Relaxed surfaces of Sc10Ge3Sb3 (P-62m)

Miller indices refer to the conventional cell with roughly a = 8.2 Å, c = 5.9 Å. A slab's termination, or an adsorbate's site, needn't be the most stable one. Unless it was free, the lattice is the bulk crystal's, which may come from another functional.

A (0001) slab with NH added as an adsorbate (6 Ge, 1 H, 1 N, 6 Sb and 20 Sc atoms), relaxed in RPBE with the first 22 atoms held:
34
Lattice="8.2867 0 0 -4.1434 7.1765 0 0 0 25.3329" pbc="T T F"
Sb 3.209 0 6.079
Sb -1.605 2.779 6.079
Sb 2.539 4.397 6.079
Sc 6.184 0 6.514
Sc 1.051 1.821 6.514
Sc -3.092 5.356 6.514
Sc 4.143 2.392 7.644
Sc 0 4.784 7.644
Sc 2.013 0 9.196
Ge 5.074 0 9.196
Sc -1.007 1.744 9.196
Ge 1.607 2.783 9.196
Ge -2.537 4.394 9.196
Sc 3.137 5.433 9.196
Sc 4.143 2.392 10.64
Sc 0 4.784 10.64
Sb 3.27 0 12.193
Sc 6.294 0 12.193
Sc 0.996 1.726 12.193
Sb -1.635 2.832 12.193
Sb 2.508 4.344 12.193
Sc -3.147 5.451 12.193
Sc 4.146 2.431 13.824
Sc 0.003 4.746 13.825
Ge 5.202 0 15.015
Sc -1.023 1.86 15.018
Sc 3.121 5.316 15.018
Sc 2.046 0 15.169
Ge 1.598 2.855 15.401
Ge 5.741 4.321 15.401
Sc 3.93 1.814 16.746
Sc -0.213 5.363 16.746
N 3.007 0 17.251
H 2.224 0.001 17.926

A (0001) slab with NH added as an adsorbate (6 Ge, 1 H, 1 N, 6 Sb and 20 Sc atoms), relaxed in RPBE with the first 18 atoms held:
34
Lattice="8.2867 0 0 -4.1434 7.1765 0 0 0 25.3329" pbc="T T F"
Sc 4.143 2.392 6.216
Sc 0 4.784 6.216
Ge 5.056 0 7.459
Ge 1.615 2.798 7.459
Ge -2.528 4.379 7.459
Sc 2.123 0 7.809
Sc -1.062 1.839 7.809
Sc 3.082 5.338 7.809
Sc 4.143 2.392 9.088
Sc 0 4.784 9.088
Sb 3.27 0 10.64
Sc 6.294 0 10.64
Sc 0.996 1.726 10.64
Sb -1.635 2.832 10.64
Sb 2.508 4.344 10.64
Sc -3.147 5.451 10.64
Sc 4.143 2.392 12.193
Sc 0 4.784 12.193
Sc 2.038 0 13.591
Ge 5.078 0 13.6
Sc -1.02 1.765 13.591
Ge 1.604 2.778 13.6
Ge -2.54 4.398 13.6
Sc 3.124 5.411 13.591
Sc 4.142 2.391 15.195
Sc -0.001 4.784 15.195
Sc 0.94 1.629 16.449
Sc 5.083 5.546 16.45
Sc 2.26 7.176 16.45
Sb 3.363 -0.001 16.705
Sb 6.604 2.912 16.704
Sb 2.46 4.262 16.704
N 4.142 7.176 17.393
H 0.002 0 18.425

A (0001) slab with NH2 added as an adsorbate (6 Ge, 2 H, 1 N, 6 Sb and 20 Sc atoms), relaxed in RPBE with the first 22 atoms held:
35
Lattice="8.2867 0 0 -4.1434 7.1765 0 0 0 25.3329" pbc="T T F"
Sb 3.209 0 6.079
Sb -1.605 2.779 6.079
Sb 2.539 4.397 6.079
Sc 6.184 0 6.514
Sc 1.051 1.821 6.514
Sc -3.092 5.356 6.514
Sc 4.143 2.392 7.644
Sc 0 4.784 7.644
Sc 2.013 0 9.196
Ge 5.074 0 9.196
Sc -1.007 1.744 9.196
Ge 1.607 2.783 9.196
Ge -2.537 4.394 9.196
Sc 3.137 5.433 9.196
Sc 4.143 2.392 10.64
Sc 0 4.784 10.64
Sb 3.27 0 12.193
Sc 6.294 0 12.193
Sc 0.996 1.726 12.193
Sb -1.635 2.832 12.193
Sb 2.508 4.344 12.193
Sc -3.147 5.451 12.193
Sc 4.074 2.358 13.852
Sc 0.064 4.827 13.852
Sc -0.99 1.715 14.946
Ge -2.56 4.434 15.019
Sc 3.077 5.328 15.026
Sc -2.009 7.176 15.027
Ge 1.609 2.777 15.425
Ge 0.933 7.171 15.426
Sc 4.944 2.535 16.842
Sc -0.524 4.162 16.842
N -1.954 3.384 18.386
H -1.542 2.671 19.001
H -2.361 4.089 19.02

A (0001) slab with NH2 added as an adsorbate (6 Ge, 2 H, 1 N, 6 Sb and 20 Sc atoms), relaxed in RPBE with the first 22 atoms held:
35
Lattice="8.2867 0 0 -4.1434 7.1765 0 0 0 25.3329" pbc="T T F"
Sb 3.209 0 6.079
Sb -1.605 2.779 6.079
Sb 2.539 4.397 6.079
Sc 6.184 0 6.514
Sc 1.051 1.821 6.514
Sc -3.092 5.356 6.514
Sc 4.143 2.392 7.644
Sc 0 4.784 7.644
Sc 2.013 0 9.196
Ge 5.074 0 9.196
Sc -1.007 1.744 9.196
Ge 1.607 2.783 9.196
Ge -2.537 4.394 9.196
Sc 3.137 5.433 9.196
Sc 4.143 2.392 10.64
Sc 0 4.784 10.64
Sb 3.27 0 12.193
Sc 6.294 0 12.193
Sc 0.996 1.726 12.193
Sb -1.635 2.832 12.193
Sb 2.508 4.344 12.193
Sc -3.147 5.451 12.193
Sc 4.143 2.39 13.781
Sc -0.003 4.789 13.817
Sc 2.1 0 15.016
Sc 7.22 1.831 15.021
Sc 3.089 5.349 15.013
Ge 5.058 0.001 15.387
Ge 1.604 2.784 15.355
Ge 5.751 4.381 15.387
Sc 4.128 2.398 16.623
Sc 0.021 4.79 16.841
N 0.161 4.863 18.855
H 0.621 5.6 19.393
H -0.197 4.189 19.534

A (0001) slab (6 Ge, 6 Sb and 20 Sc atoms), relaxed in RPBE with the first 22 atoms held:
32
Lattice="8.2867 0 0 -4.1434 7.1765 0 0 0 25.3329" pbc="T T F"
Sb 3.209 0 6.079
Sb -1.605 2.779 6.079
Sb 2.539 4.397 6.079
Sc 6.184 0 6.514
Sc 1.051 1.821 6.514
Sc -3.092 5.356 6.514
Sc 4.143 2.392 7.644
Sc 0 4.784 7.644
Sc 2.013 0 9.196
Ge 5.074 0 9.196
Sc -1.007 1.744 9.196
Ge 1.607 2.783 9.196
Ge -2.537 4.394 9.196
Sc 3.137 5.433 9.196
Sc 4.143 2.392 10.64
Sc 0 4.784 10.64
Sb 3.27 0 12.193
Sc 6.294 0 12.193
Sc 0.996 1.726 12.193
Sb -1.635 2.832 12.193
Sb 2.508 4.344 12.193
Sc -3.147 5.451 12.193
Sc 4.144 2.393 13.794
Sc 0 4.784 13.794
Sc 2.125 0 15.038
Sc -1.062 1.84 15.037
Sc 3.082 5.337 15.037
Ge 5.055 0 15.396
Ge 1.616 2.799 15.403
Ge -2.527 4.377 15.403
Sc 4.143 2.388 16.651
Sc 0 4.788 16.651
